Relaxed surfaces of BeS (F-43m)

Miller indices refer to the conventional cell with roughly a = 4.9 Å. A slab's termination, or an adsorbate's site, needn't be the most stable one. Unless it was free, the lattice is the bulk crystal's, which may come from another functional.

A (110) slab (12 Be and 12 S atoms), relaxed in r2SCAN with the first 8 atoms held:
24
Lattice="3.4474 0 0 0 4.8754 0 0 0 32.5609" pbc="T T F"
Be 0 0 13.695
S 1.724 1.219 13.695
Be 1.724 2.438 15.419
S 0 3.657 15.419
Be 0 0 17.142
S 1.724 1.219 17.142
Be 1.724 2.438 18.866
S 0 3.657 18.866
S 1.724 1.255 6.728
Be 0 0.31 7.194
Be 1.724 2.426 8.469
S 0 3.645 8.533
S 1.724 1.222 10.245
Be 0 4.873 10.27
Be 1.724 2.434 11.97
S 0 3.652 11.978
S 1.724 1.214 20.582
Be 0 4.871 20.591
Be 1.724 2.435 22.291
S 0 3.66 22.316
S 1.724 1.207 24.027
Be 0 4.863 24.092
Be 1.724 2.748 25.367
S 0 3.692 25.833
